Relaxed point defects in LaSb2AsLi6 (R3m)

Each is one defect in a periodic cell, named by the atoms that it adds and removes. Nearby atoms may have rearranged, and its site needn't be the most stable one. Unless it was free, the lattice is the bulk crystal's, which may come from another functional.

One As vacancy (As6La7Li42Sb14, charge +3), loosely relaxed in r2SCAN+rVV10:
69
Lattice="9.0446 7.8329 0 -2.2612 11.7493 0 0 5.2219 10.9949" pbc="T T T"
La 2.213 3.916 0.105
La 4.521 7.849 0.095
La -2.224 11.698 0.091
La 2.294 11.792 0.098
La 0.172 7.92 0.206
La 6.794 11.532 0.211
La 4.336 15.779 0.206
Sb -0.02 5.239 2.031
Sb 4.539 13.068 2.017
Sb 6.771 16.937 2.02
Sb 4.469 5.245 2.12
Sb 6.771 9.08 2.111
Sb 2.274 9.162 2.117
Sb -0.019 13.039 2.071
Li -0.005 2.618 2.907
Li 2.228 6.538 2.934
Li -0.02 10.44 2.919
Li 4.536 10.468 2.921
Li 2.26 14.353 2.894
Li 6.779 14.355 2.876
Li 4.517 18.236 2.932
Li 6.779 19.598 3.713
Li 2.301 3.908 3.815
Li -0.033 7.791 3.849
Li 4.501 7.847 3.828
Li 2.261 11.781 3.827
Li 6.763 11.766 3.867
Li 4.538 15.615 3.871
Li -0.011 5.204 4.84
Li 4.525 13.046 4.847
Li -0.016 13.051 4.839
Li 6.785 16.968 4.83
Li 2.246 9.141 4.887
Li 6.782 9.125 4.878
Li 2.264 16.97 4.88
Sb 2.252 6.525 5.773
Sb 4.524 10.44 5.774
Sb -0.021 10.465 5.845
Sb 2.258 14.352 5.757
Sb 6.789 14.363 5.764
Sb 4.545 18.263 5.806
Sb 6.773 22.18 5.814
Li 6.769 19.592 6.531
Li 4.54 7.786 6.675
Li 0.034 7.868 6.697
Li 2.299 11.727 6.71
Li 6.789 11.789 6.712
Li 4.492 15.647 6.714
Li -0.036 15.673 6.682
Li -0.002 5.385 7.5
Li 2.415 9.039 7.543
Li 0.203 13.146 7.491
Li 6.771 16.754 7.5
Li 2.104 16.89 7.537
Li 6.559 9.269 7.552
Li 4.521 13.051 7.552
Li 2.26 6.522 8.648
Li 0.247 10.314 8.564
Li 6.79 14.304 8.639
Li 2.318 14.389 8.641
Li 4.3 18.146 8.553
Li 6.795 22.464 8.55
Li 4.47 10.492 8.652
As 2.288 19.614 9.345
As -0.005 7.837 9.365
As 6.779 11.713 9.369
As 2.245 11.806 9.38
As 0.046 15.656 9.366
As 4.588 15.685 9.375

One As vacancy (As6La7Li42Sb14, charge +1), loosely relaxed in r2SCAN+rVV10:
69
Lattice="9.0446 7.8329 0 -2.2612 11.7493 0 0 5.2219 10.9949" pbc="T T T"
La 2.242 3.915 0.09
La 4.516 7.822 0.105
La 2.263 11.766 0.093
La 6.796 19.551 0.084
La 0.088 7.887 0.16
La 6.796 11.621 0.163
La 4.398 15.724 0.155
Sb -0.014 5.238 2.044
Sb 4.532 13.063 2.045
Sb 6.763 16.939 2.04
Sb 4.5 5.223 2.082
Sb 2.255 9.142 2.072
Sb 6.774 9.111 2.08
Sb -0.015 13.046 2.063
Li 0 2.608 2.896
Li 2.245 6.538 2.903
Li -0.019 10.445 2.885
Li 4.522 10.458 2.89
Li 2.257 14.35 2.883
Li 6.781 14.359 2.882
Li 4.523 18.263 2.917
Li 2.277 3.91 3.804
Li -0.023 7.84 3.832
Li 4.521 7.837 3.826
Li 2.234 11.749 3.822
Li 6.777 11.749 3.846
Li 4.526 15.646 3.84
Li 6.797 19.583 3.857
Li -0.006 5.214 4.836
Li 4.517 13.045 4.843
Li -0.015 13.055 4.846
Li 6.774 16.968 4.847
Li 2.245 9.138 4.866
Li 6.79 9.126 4.871
Li 2.26 16.968 4.863
Sb 2.258 6.528 5.764
Sb 4.526 10.438 5.76
Sb -0.019 10.454 5.771
Sb 2.261 14.348 5.762
Sb 6.782 14.357 5.765
Sb 4.532 18.266 5.796
Sb 6.781 22.187 5.784
Li 0.013 7.849 6.695
Li 4.527 7.814 6.693
Li 2.276 11.727 6.694
Li 6.792 11.764 6.698
Li -0.011 15.677 6.676
Li 4.504 15.657 6.7
Li 6.791 19.586 6.802
Li 0.002 5.253 7.539
Li 2.3 9.098 7.586
Li 0.137 13.129 7.552
Li 4.525 13.056 7.564
Li 6.756 16.833 7.565
Li 2.208 16.942 7.559
Li 4.393 20.968 7.584
Li 2.271 6.529 8.634
Li 0.049 10.426 8.589
Li 4.489 10.478 8.636
Li 6.795 14.32 8.636
Li 2.308 14.381 8.642
Li 4.478 18.251 8.61
Li 6.805 22.241 8.598
As 0.011 7.859 9.347
As 6.794 11.728 9.338
As 2.248 11.78 9.347
As 0.035 15.675 9.333
As 4.573 15.676 9.345
As 2.284 19.629 9.337

One As vacancy (As6La7Li42Sb14, charge +2, atomic moments summing to 0.2 μB), loosely relaxed in r2SCAN+rVV10:
69
Lattice="9.0446 7.8329 0 -2.2612 11.7493 0 0 5.2219 10.9949" pbc="T T T"
La 2.227 3.907 0.1
La 4.526 7.831 0.106
La -2.246 11.712 0.091
La 2.276 11.786 0.098
La 0.118 7.91 0.179
La 6.794 11.581 0.192
La 4.371 15.747 0.188
Sb -0.032 5.231 2.043
Sb 4.545 13.061 2.038
Sb 6.764 16.93 2.039
Sb 4.48 5.233 2.102
Sb 6.776 9.1 2.1
Sb 2.265 9.156 2.102
Sb -0.014 13.047 2.069
Li -0.001 2.613 2.903
Li 2.235 6.537 2.916
Li -0.019 10.444 2.897
Li 4.529 10.462 2.907
Li 2.262 14.352 2.888
Li 6.779 14.356 2.881
Li 4.521 18.252 2.927
Li 2.288 3.91 3.809
Li -0.027 7.817 3.839
Li 4.511 7.842 3.828
Li 2.246 11.765 3.826
Li 6.792 19.59 3.789
Li 6.768 11.756 3.86
Li 4.53 15.632 3.855
Li -0.008 5.21 4.836
Li 4.519 13.045 4.845
Li -0.016 13.056 4.84
Li 6.779 16.968 4.836
Li 2.245 9.141 4.876
Li 6.786 9.124 4.874
Li 2.26 16.969 4.872
Sb 2.256 6.527 5.77
Sb 4.524 10.438 5.766
Sb -0.024 10.46 5.8
Sb 2.26 14.35 5.761
Sb 6.785 14.36 5.762
Sb 4.543 18.265 5.809
Sb 6.778 22.182 5.803
Li 4.533 7.799 6.683
Li 0.024 7.856 6.693
Li 2.287 11.725 6.697
Li 6.79 11.778 6.701
Li 4.496 15.65 6.707
Li -0.021 15.678 6.676
Li 6.78 19.589 6.68
Li -0.001 5.312 7.517
Li 0.176 13.142 7.514
Li 6.763 16.782 7.523
Li 2.163 16.924 7.549
Li 2.358 9.066 7.562
Li 4.523 13.053 7.555
Li 4.335 21 7.559
Li 2.264 6.525 8.64
Li 0.141 10.374 8.574
Li 4.478 10.485 8.641
Li 6.796 14.31 8.636
Li 2.316 14.388 8.64
Li 4.398 18.205 8.589
Li 6.797 22.341 8.577
As 6.785 11.72 9.344
As 0.038 15.665 9.342
As 2.291 19.625 9.337
As 0.004 7.852 9.355
As 2.25 11.793 9.354
As 4.588 15.678 9.361

One Sb vacancy (As7La7Li42Sb13, charge +3), loosely relaxed in r2SCAN+rVV10:
69
Lattice="9.0446 7.8329 0 -2.2612 11.7493 0 0 5.2219 10.9949" pbc="T T T"
La 2.274 3.923 0.125
La 0.031 7.837 0.072
La 4.51 7.823 0.126
La 2.256 11.735 0.087
La 6.791 11.733 0.1
La 4.52 15.67 0.085
La 6.79 19.567 0.119
Sb -0.021 5.23 2.118
Sb 4.509 5.215 2.076
Sb 2.254 9.141 2.08
Sb 6.776 9.125 2.067
Sb -0.007 13.038 2.064
Sb 4.523 13.05 2.097
Sb 6.776 16.939 2.119
Li 6.776 14.351 2.582
Li 2.25 14.337 2.849
Li 0.021 2.609 2.85
Li 2.276 6.52 2.896
Li 4.51 10.431 2.876
Li -0.017 10.453 2.869
Li 4.521 18.294 2.888
Li 0.114 7.912 3.646
Li 2.314 3.871 3.728
Li 4.529 7.838 3.746
Li 6.808 11.582 3.665
Li 2.206 11.723 3.699
Li 4.37 15.732 3.662
Li 6.796 19.642 3.736
Li 0.136 5.16 4.81
Li 4.407 12.957 4.791
Li 6.751 17.103 4.806
Li 6.798 9.095 4.86
Li 2.271 9.162 4.87
Li 0.005 13.046 4.854
Li 2.221 16.975 4.871
Sb 2.208 6.54 5.798
Sb -0.058 10.394 5.764
Sb 4.58 10.474 5.782
Sb 2.33 14.331 5.751
Sb 4.526 18.224 5.789
Sb 6.782 22.241 5.753
Li 4.521 7.832 6.69
Li 2.224 11.706 6.66
Li 0.071 15.623 6.658
Li 6.78 19.646 6.67
Li 0.131 7.917 6.821
Li 6.819 11.597 6.793
Li 4.38 15.734 6.798
Li 0 13.03 7.644
Li 2.143 17.04 7.649
Li 4.501 20.763 7.635
Li 0.257 5.078 7.737
Li 2.375 9.192 7.67
Li 4.318 12.909 7.747
Li 6.744 17.244 7.733
Li 2.254 14.387 8.638
Li 6.778 22.148 8.635
Li 2.269 6.579 8.693
Li 0.038 10.441 8.651
Li 4.568 10.424 8.67
Li 4.481 18.26 8.681
Li 6.801 14.363 8.876
As 2.283 11.75 9.329
As 6.798 11.792 9.314
As 0.018 15.682 9.328
As 4.579 15.657 9.324
As 2.279 19.605 9.348
As 6.8 19.59 9.341
As 0.001 7.832 9.356

One Sb vacancy (As7La7Li42Sb13, charge +1), loosely relaxed in r2SCAN+rVV10:
69
Lattice="9.0446 7.8329 0 -2.2612 11.7493 0 0 5.2219 10.9949" pbc="T T T"
La 2.262 3.907 0.112
La 0.002 7.837 0.089
La 4.527 7.826 0.121
La 6.79 11.736 0.107
La 2.259 11.754 0.092
La 4.54 15.667 0.094
La 6.766 19.569 0.098
Sb -0.035 5.23 2.099
Sb 4.511 5.215 2.075
Sb 2.255 9.125 2.081
Sb 6.776 9.123 2.088
Sb -0.008 13.042 2.073
Sb 4.517 13.046 2.105
Sb 6.791 16.941 2.104
Li 6.774 14.354 2.841
Li 0.015 2.597 2.883
Li 2.266 6.513 2.885
Li 4.513 10.434 2.886
Li 0.008 10.458 2.881
Li 2.24 14.353 2.877
Li 4.527 18.28 2.891
Li 0.09 7.89 3.681
Li 6.795 11.622 3.709
Li 4.396 15.721 3.739
Li 2.234 3.926 3.825
Li 4.525 7.836 3.776
Li 2.291 11.768 3.763
Li 6.798 19.534 3.795
Li -0.067 5.27 4.871
Li 6.806 9.1 4.869
Li 2.269 9.156 4.871
Li 0.012 13.046 4.855
Li 4.596 13.071 4.866
Li 6.78 16.876 4.871
Li 2.23 16.974 4.861
Sb 2.212 6.521 5.773
Sb -0.05 10.41 5.766
Sb 4.572 10.458 5.779
Sb 2.323 14.349 5.766
Sb 4.53 18.21 5.766
Sb 6.781 22.258 5.769
Li -0.06 7.8 6.72
Li 4.513 7.833 6.699
Li 2.242 11.707 6.665
Li 6.793 11.823 6.709
Li 0.061 15.631 6.674
Li 4.576 15.626 6.712
Li 6.764 19.639 6.671
Li 2.23 9.112 7.621
Li 0.013 13.022 7.619
Li 2.267 16.969 7.564
Li 4.494 20.923 7.598
Li 0.216 5.102 7.664
Li 4.364 12.948 7.718
Li 6.774 17.178 7.691
Li 0.031 10.446 8.647
Li 2.257 14.387 8.638
Li 6.8 14.363 8.65
Li 4.503 18.289 8.64
Li 6.785 22.164 8.629
Li 2.293 6.545 8.658
Li 4.521 10.416 8.652
As 0.021 7.847 9.333
As 2.285 11.771 9.327
As 6.776 11.772 9.321
As 0.013 15.686 9.335
As 4.581 15.654 9.33
As 6.807 19.589 9.326
As 2.288 19.597 9.351

One Sb vacancy (As7La7Li42Sb13, charge +2, atomic moments summing to 0.2 μB), loosely relaxed in r2SCAN+rVV10:
69
Lattice="9.0446 7.8329 0 -2.2612 11.7493 0 0 5.2219 10.9949" pbc="T T T"
La 2.277 3.904 0.115
La 0.017 7.84 0.075
La 4.516 7.815 0.126
La 2.245 11.746 0.097
La 6.792 11.741 0.105
La 4.524 15.674 0.082
La 6.779 19.568 0.113
Sb -0.029 5.231 2.104
Sb 4.51 5.213 2.076
Sb 2.255 9.131 2.084
Sb 6.774 9.121 2.084
Sb -0.003 13.045 2.069
Sb 4.517 13.05 2.104
Sb 6.785 16.939 2.109
Li 6.774 14.353 2.727
Li 0.019 2.601 2.868
Li 2.271 6.517 2.891
Li 4.512 10.433 2.885
Li -0.001 10.459 2.876
Li 2.244 14.348 2.865
Li 4.525 18.286 2.891
Li 0.104 7.905 3.662
Li 6.804 11.599 3.687
Li 2.254 11.75 3.734
Li 4.379 15.728 3.7
Li 2.267 3.905 3.781
Li 4.526 7.835 3.761
Li 6.799 19.58 3.768
Li 0.018 5.224 4.847
Li 4.514 13.021 4.837
Li 6.766 16.972 4.846
Li 6.803 9.098 4.866
Li 2.269 9.158 4.872
Li 0.009 13.047 4.853
Li 2.227 16.973 4.867
Sb 2.214 6.527 5.785
Sb -0.053 10.408 5.765
Sb 4.572 10.46 5.781
Sb 2.323 14.341 5.759
Sb 4.525 18.22 5.777
Sb 6.783 22.25 5.762
Li 4.516 7.831 6.694
Li 2.231 11.707 6.659
Li 6.804 11.722 6.749
Li 0.065 15.626 6.662
Li 6.771 19.645 6.667
Li 0.028 7.854 6.766
Li 4.491 15.673 6.751
Li 2.303 9.153 7.645
Li 0.007 13.025 7.632
Li 2.208 17 7.603
Li 4.496 20.845 7.613
Li 0.243 5.087 7.699
Li 4.336 12.924 7.73
Li 6.759 17.218 7.708
Li 0.036 10.442 8.647
Li 2.257 14.388 8.636
Li 6.779 22.157 8.631
Li 2.283 6.563 8.673
Li 4.545 10.419 8.661
Li 6.802 14.362 8.74
Li 4.491 18.275 8.658
As 0.011 7.838 9.346
As 2.286 11.762 9.327
As 6.785 11.782 9.323
As 0.016 15.684 9.327
As 4.581 15.656 9.333
As 2.287 19.602 9.346
As 6.803 19.59 9.329

One Li vacancy (As7La7Li41Sb14, charge -1), loosely relaxed in r2SCAN+rVV10:
69
Lattice="9.0446 7.8329 0 -2.2612 11.7493 0 0 5.2219 10.9949" pbc="T T T"
La 4.525 15.655 0.036
La 2.279 3.909 0.083
La 0.008 7.839 0.082
La 4.526 7.841 0.096
La 2.248 11.755 0.078
La 6.791 11.754 0.103
La 6.777 19.578 0.101
Sb -0.005 5.219 2.086
Sb 4.515 5.214 2.051
Sb 2.239 9.133 2.082
Sb 6.766 9.134 2.118
Sb -0.008 13.047 2.077
Sb 4.505 13.065 2.062
Sb 6.762 16.943 2.065
Li -0.003 2.609 2.879
Li 2.277 6.526 2.903
Li -0.023 10.449 2.903
Li 4.514 10.455 2.877
Li 6.773 14.342 2.904
Li 2.253 14.364 2.881
Li 4.515 18.273 2.869
Li 2.231 3.885 3.824
Li 0.002 7.824 3.783
Li 2.285 11.743 3.82
Li 4.506 15.699 3.798
Li 4.541 7.861 3.871
Li 6.797 11.719 3.884
Li 6.749 19.587 3.877
Li 0.006 13.037 4.848
Li 4.514 13.07 4.838
Li 2.24 16.961 4.835
Li 0.025 5.239 4.862
Li 2.221 9.148 4.853
Li 6.781 16.923 4.851
Li 6.775 9.133 5.024
Sb 4.463 10.475 5.724
Sb -2.212 14.386 5.726
Sb 4.52 18.208 5.722
Sb 2.292 6.557 5.786
Sb -0.047 10.448 5.786
Sb 6.794 14.305 5.791
Sb 2.256 14.359 5.763
Li 0.003 7.833 6.709
Li 2.233 11.754 6.704
Li 4.54 15.634 6.701
Li 0.016 15.693 6.707
Li 4.688 7.927 6.771
Li 6.788 11.563 6.772
Li 6.625 19.671 6.767
Li -0.052 5.189 7.587
Li 2.309 9.114 7.573
Li 4.547 12.992 7.571
Li -0.064 13.051 7.57
Li 2.287 17.015 7.565
Li 6.769 17.02 7.588
Li 2.252 6.515 8.644
Li 0.033 10.441 8.639
Li 4.645 10.379 8.575
Li 2.272 14.366 8.613
Li 6.784 14.394 8.644
Li 4.532 18.412 8.575
Li 6.679 22.135 8.579
As 2.312 11.765 9.339
As 0.004 15.669 9.342
As 4.545 15.713 9.344
As 0.021 7.851 9.356
As 6.803 11.832 9.383
As 2.228 19.57 9.383
As 6.863 19.565 9.38

One La vacancy (As7La6Li42Sb14, charge -3), relaxed in r2SCAN+rVV10:
69
Lattice="9.0446 7.8329 0 -2.2612 11.7493 0 0 5.2219 10.9949" pbc="T T T"
La 2.22 3.907 0.082
La 4.581 7.797 0.093
La 0.002 7.892 0.082
La 2.223 11.736 0.103
La 6.811 11.716 0.108
La 4.54 15.694 0.087
Sb -0.006 13.06 2.036
Sb -0.011 5.214 2.101
Sb 4.497 5.228 2.082
Sb 2.243 9.111 2.073
Sb 6.746 9.146 2.075
Sb 4.515 13.044 2.06
Sb 6.764 16.915 2.083
Li -0.002 2.602 2.848
Li -0.009 10.453 2.809
Li 4.522 18.277 2.838
Li 2.253 6.532 2.929
Li 4.497 10.446 2.879
Li 6.772 14.337 2.928
Li 2.265 14.353 2.859
Li 6.788 19.568 3.289
Li 2.264 3.867 3.753
Li -0.051 7.876 3.751
Li 4.571 7.865 3.794
Li 6.779 11.689 3.765
Li 2.204 11.768 3.795
Li 4.534 15.672 3.785
Li 6.83 9.107 4.842
Li -0.056 13.032 4.807
Li 6.765 17.001 4.84
Li -0.01 5.232 4.916
Li 2.266 9.129 4.854
Li 4.52 13.042 4.85
Li 2.244 16.967 4.869
Sb 0.021 10.441 5.715
Sb 2.261 14.349 5.733
Sb 2.266 6.539 5.81
Sb 4.525 10.434 5.753
Sb 6.77 14.358 5.816
Sb 4.496 18.26 5.779
Sb 6.791 22.209 5.794
Li 6.8 19.569 6.635
Li -0.007 7.83 6.672
Li 4.533 7.851 6.733
Li 2.268 11.754 6.722
Li 6.813 11.75 6.689
Li 0 15.689 6.67
Li 4.504 15.66 6.726
Li 2.135 9.076 7.63
Li 4.664 12.981 7.641
Li -0.023 13.208 7.617
Li 6.841 16.867 7.648
Li 2.141 16.969 7.649
Li 4.585 20.987 7.639
Li -0.003 5.221 7.839
Li 4.469 10.394 8.623
Li -0.01 10.544 8.585
Li 2.352 14.336 8.608
Li 4.532 18.278 8.629
Li 2.172 6.485 8.822
Li 6.88 14.306 8.806
Li 6.791 22.308 8.797
As 0.007 8.027 9.255
As 6.665 11.679 9.282
As 0.17 15.601 9.263
As 6.79 19.659 9.329
As 2.285 11.769 9.363
As 4.608 15.672 9.361
As 2.25 19.556 9.369

One interstitial As atom (As8La7Li42Sb14, charge +1), loosely relaxed in r2SCAN+rVV10:
71
Lattice="9.0446 7.8329 0 -2.2612 11.7493 0 0 5.2219 10.9949" pbc="T T T"
La 2.197 3.921 0.041
La -0.019 7.838 0.048
La -2.231 11.738 0.029
La 2.27 11.762 0.035
La 6.793 11.774 0.016
La 4.566 15.677 0.049
Sb 4.468 5.116 2.003
Sb 2.154 9.203 1.993
Sb 6.887 9.224 1.995
Sb -0.008 13.017 2.037
Sb 4.527 13.048 2.039
Sb -0.017 5.239 2.057
Sb 6.751 16.978 2.058
As 4.501 7.821 2.604
Li 6.773 14.372 2.82
Li 0.074 2.672 2.907
Li -0.074 10.458 2.904
Li 2.252 14.29 2.874
Li 2.204 6.53 2.987
Li 4.53 10.484 2.962
Li 4.536 18.267 2.984
Li 2.296 3.89 3.824
Li -0.113 7.848 3.8
Li 2.194 11.751 3.765
Li 6.838 11.821 3.751
Li 4.558 15.58 3.766
Li 6.819 19.637 3.77
Li 0.019 5.236 4.842
Li 2.222 9.136 4.792
Li 6.792 9.167 4.782
Li -0.008 13.049 4.825
Li 4.516 13.012 4.796
Li 2.274 16.95 4.787
Li 6.735 17.003 4.83
Li 4.517 7.826 4.912
Sb -0.015 10.441 5.726
Sb 2.26 14.352 5.706
Sb 6.773 14.366 5.692
Sb 6.796 22.202 5.731
Sb 2.269 6.528 5.836
Sb 4.517 10.439 5.816
Sb 4.506 18.303 5.831
Li 2.243 11.761 6.644
Li 6.811 11.783 6.644
Li 4.523 15.654 6.636
Li -0.035 7.838 6.675
Li 0.012 15.65 6.686
Li 6.804 19.594 6.667
Li 4.53 7.865 7.115
Li 2.157 9.196 7.527
Li 4.517 13.025 7.455
Li 2.275 16.9 7.51
Li 6.692 16.984 7.543
Li 4.627 20.983 7.52
Li 0.036 5.22 7.566
Li 0.007 13.038 7.558
Li 6.812 14.379 8.539
Li 4.522 10.436 8.633
Li -0.034 10.456 8.576
Li 2.255 14.363 8.552
Li 4.518 18.334 8.647
Li 6.83 22.218 8.595
Li 2.28 6.545 8.659
As 4.553 15.734 9.236
As 0.007 7.861 9.306
As 2.229 11.762 9.258
As 6.853 11.765 9.262
As 0.039 15.676 9.312
As 6.804 19.632 9.306
As 2.275 19.632 9.5
La 4.529 13.076 10.821

One interstitial As atom (As8La7Li42Sb14, charge +3), loosely relaxed in r2SCAN+rVV10:
71
Lattice="9.0446 7.8329 0 -2.2612 11.7493 0 0 5.2219 10.9949" pbc="T T T"
La -2.095 11.88 0.041
La 2.229 3.955 0.13
La -0.074 7.855 0.112
La 4.374 7.941 0.057
La 6.781 11.739 0.105
La 2.236 11.796 0.125
La 4.52 15.524 0.07
Li 6.808 6.555 1.047
Sb 4.532 5.269 2.049
Sb 6.779 9.124 2.05
Sb -0.059 5.234 2.073
Sb 4.499 13.036 2.103
Sb -0.001 13.093 2.114
Sb 6.691 17.034 2.092
Sb 2.184 9.155 2.171
Li 2.205 6.497 2.808
Li -0.025 2.64 2.91
Li 4.523 10.447 2.892
Li 2.254 14.41 2.905
Li 6.735 14.389 2.885
Li -0.076 10.494 2.982
Li 4.214 18.477 3.374
Li 4.516 15.694 3.736
Li 6.739 19.623 3.728
Li -0.114 7.84 3.82
Li 6.778 11.799 3.822
Li 2.211 11.852 3.808
Li 2.223 3.894 3.855
As 4.16 7.958 4.116
Li -0.069 5.246 4.822
Li 6.722 9.147 4.873
Li 2.034 9.28 4.944
Li -0.066 13.085 4.891
Li 4.488 13.082 4.853
Li 2.262 16.98 4.879
Li 6.683 17.021 4.884
Sb 2.226 6.586 5.704
Sb 4.427 10.426 5.789
Sb -0.116 10.499 5.825
Sb 2.235 14.377 5.77
Sb 6.745 14.367 5.791
Sb 6.739 22.271 5.796
Sb 4.467 18.317 5.978
Li -0.048 7.881 6.711
Li 6.717 11.742 6.74
Li 2.171 11.802 6.707
Li 0.007 15.686 6.729
Li 4.509 15.686 6.693
Li 6.743 19.663 6.709
Li 4.466 7.858 6.871
Li -0.192 5.174 7.634
Li -0.073 13.08 7.618
Li 4.456 13.193 7.646
Li 6.775 17.027 7.617
Li 4.525 20.871 7.635
Li 2.137 9.274 7.705
Li 2.328 16.925 7.667
Li 2.288 6.591 8.62
Li 2.197 14.378 8.617
Li -0.047 10.504 8.669
Li 4.513 10.472 8.725
Li 6.754 14.407 8.671
Li 4.503 18.279 8.721
Li 6.752 22.23 8.686
As 0.025 7.915 9.328
As 2.235 11.794 9.346
As 6.784 11.814 9.411
As 0.031 15.706 9.356
As 4.491 15.702 9.354
As 2.25 19.605 9.419
As 6.787 19.621 9.359

One interstitial As atom (As8La7Li42Sb14, charge -1), loosely relaxed in r2SCAN+rVV10:
71
Lattice="9.0446 7.8329 0 -2.2612 11.7493 0 0 5.2219 10.9949" pbc="T T T"
La 2.213 3.908 0.117
La 4.683 7.438 0.145
La 6.616 11.645 0.054
La 1.988 12.085 0.138
La 4.558 15.648 0.081
La 6.777 19.574 0.108
La 0.033 7.856 0.162
Sb -0.071 5.178 2.058
Sb 6.803 9.059 2.107
Sb 4.468 13.112 2.086
Sb 6.754 16.976 2.081
Sb 4.484 5.052 2.192
Sb -0.137 13.073 2.238
Sb 2.149 9.074 2.259
Li 4.472 10.411 2.629
Li 6.779 14.365 2.843
Li 2.238 6.453 2.911
Li 4.484 18.251 2.943
Li -0.084 2.632 2.963
Li -0.059 10.443 2.983
Li 2.201 14.268 3.047
Li 4.536 15.636 3.631
Li 6.665 11.766 3.731
Li 4.463 7.883 3.844
Li 6.719 19.626 3.807
Li 2.227 3.859 3.877
Li -0.011 7.779 3.854
Li 2.286 11.622 3.86
Li -0.023 5.18 4.84
Li 6.773 9.174 4.856
Li 4.488 13.069 4.85
Li 2.257 16.943 4.899
Li 6.778 16.996 4.852
Li 2.228 9.103 4.965
Li -0.012 13.015 4.962
Sb 4.524 10.463 5.717
Sb 6.811 14.364 5.685
Sb 4.528 18.341 5.743
Sb 2.254 6.485 5.779
Sb 6.789 22.2 5.817
Sb -0.005 10.421 5.871
Sb 2.254 14.33 5.867
Li 4.56 15.706 6.382
Li 6.776 11.791 6.642
Li 0.017 7.788 6.73
Li 4.514 7.858 6.698
Li 2.315 11.733 6.755
Li 0.045 15.657 6.755
Li 6.809 19.628 6.754
Li 0.065 5.094 7.62
Li 4.561 13.27 7.552
Li 2.427 16.909 7.586
Li 6.848 17.041 7.58
Li 4.532 21.018 7.58
Li 2.212 9.15 7.701
Li 0.123 13.042 7.698
Li 4.52 10.484 8.535
Li 2.266 6.525 8.571
Li 6.932 14.334 8.553
Li 4.559 18.429 8.577
Li -0.014 10.438 8.724
Li 6.846 22.16 8.671
As 4.852 15.862 8.803
Li 2.353 14.404 8.901
As 6.894 11.713 9.269
As 2.267 19.719 9.302
As 0.057 7.818 9.373
As 2.266 11.709 9.392
As -0.014 15.718 9.372
As 6.83 19.615 9.402
As 3.788 15.246 10.953

One interstitial As atom (As8La7Li42Sb14, charge +2, atomic moments summing to 0.5 μB), loosely relaxed in r2SCAN+rVV10:
71
Lattice="9.0446 7.8329 0 -2.2612 11.7493 0 0 5.2219 10.9949" pbc="T T T"
La 2.158 3.923 0.031
La -0.031 7.814 0.026
La -2.221 11.724 0.018
La 2.291 11.775 0.033
La 6.776 11.796 0.006
La 4.587 15.691 0.048
Sb 4.485 5.166 1.949
Sb 2.195 9.162 1.969
Sb 6.854 9.195 1.969
Sb -0.011 13.044 2.031
Sb 4.513 13.065 2.02
Sb 6.788 16.985 2.042
Sb -0.021 5.22 2.052
As 4.514 7.838 2.648
Li 6.773 14.369 2.815
Li 0.062 2.654 2.918
Li -0.054 10.475 2.919
Li 2.256 14.316 2.897
Li 2.196 6.509 2.986
Li 4.533 10.505 2.969
Li 4.564 18.258 2.978
Li 2.272 3.882 3.843
Li -0.117 7.839 3.815
Li 2.209 11.771 3.793
Li 6.835 11.833 3.766
Li 4.569 15.584 3.788
Li 6.822 19.632 3.796
Li 0.016 5.238 4.839
Li 2.222 9.132 4.789
Li 6.792 9.171 4.783
Li 4.517 13.02 4.791
Li -0.01 13.052 4.827
Li 2.268 16.949 4.781
Li 6.743 16.997 4.828
Li 4.515 7.834 4.955
Sb -0.012 10.443 5.716
Sb 2.257 14.353 5.71
Sb 6.772 14.369 5.693
Sb 6.791 22.202 5.728
Sb 2.27 6.525 5.84
Sb 4.515 10.436 5.819
Sb 4.512 18.295 5.828
Li 2.246 11.764 6.649
Li 6.811 11.784 6.64
Li 4.529 15.651 6.64
Li -0.035 7.838 6.678
Li 0.006 15.651 6.695
Li 6.799 19.598 6.669
Li 4.523 7.854 7.14
Li 4.52 13.02 7.429
Li 2.157 9.193 7.512
Li 0.01 13.036 7.548
Li 2.271 16.892 7.496
Li 6.712 16.981 7.547
Li 4.613 20.979 7.508
Li 0.028 5.226 7.553
Li 6.81 14.382 8.539
Li 4.519 10.426 8.631
Li -0.032 10.454 8.571
Li 2.249 14.363 8.555
Li 4.513 18.327 8.644
Li 6.826 22.215 8.585
Li 2.271 6.544 8.655
As -0.001 7.859 9.316
As 2.232 11.757 9.262
As 6.843 11.767 9.264
As 0.036 15.675 9.331
As 4.539 15.727 9.254
As 6.799 19.621 9.3
As 2.272 19.629 9.525
La 4.54 13.07 10.779
